Relaxed surfaces of ZrCYN (P4/mmm)

Miller indices refer to the conventional cell with roughly a = 3.4 Å, c = 4.8 Å. A slab's termination, or an adsorbate's site, needn't be the most stable one. Unless it was free, the lattice is the bulk crystal's, which may come from another functional.

A (001) slab (3 C, 3 N, 3 Y and 3 Zr atoms), relaxed in r2SCAN with the first 4 atoms held:
12
Lattice="3.3799 0 0 0 3.3799 0 0 0 27.4127" pbc="T T F"
Zr 0 0 12.495
C 1.69 1.69 12.495
N 0 0 14.918
Y 1.69 1.69 14.918
C 1.69 1.69 7.651
Zr 0 0 7.764
N 0 0 9.999
Y 1.69 1.69 10.07
Zr 0 0 17.345
C 1.69 1.69 17.363
N 0 0 19.593
Y 1.69 1.69 19.726

A (110) slab (7 C, 7 N, 7 Y and 7 Zr atoms), relaxed in r2SCAN:
28
Lattice="4.7799 0 0 0 4.8451 0 0 0 29.6398" pbc="T T F"
N 4.775 2.21 7.638
Y 2.385 2.421 7.605
Zr 4.775 0.102 7.784
C 2.385 4.813 7.772
C 4.775 0.015 9.996
Y 4.775 2.434 10.032
N 2.385 2.474 9.995
Zr 2.385 4.811 10.02
Zr 4.775 0.088 12.432
N 4.775 2.284 12.408
Y 2.385 2.426 12.405
C 2.385 4.837 12.428
C 4.775 0.004 14.808
Y 4.775 2.424 14.808
N 2.385 2.548 14.808
Zr 2.385 4.764 14.808
Zr 4.775 0.088 17.183
N 4.775 2.284 17.207
Y 2.385 2.426 17.21
C 2.385 4.837 17.187
C 4.775 0.015 19.619
Y 4.775 2.434 19.583
N 2.385 2.474 19.62
Zr 2.385 4.811 19.595
Zr 4.775 0.102 21.831
C 2.385 4.813 21.843
N 4.775 2.21 21.977
Y 2.385 2.421 22.01
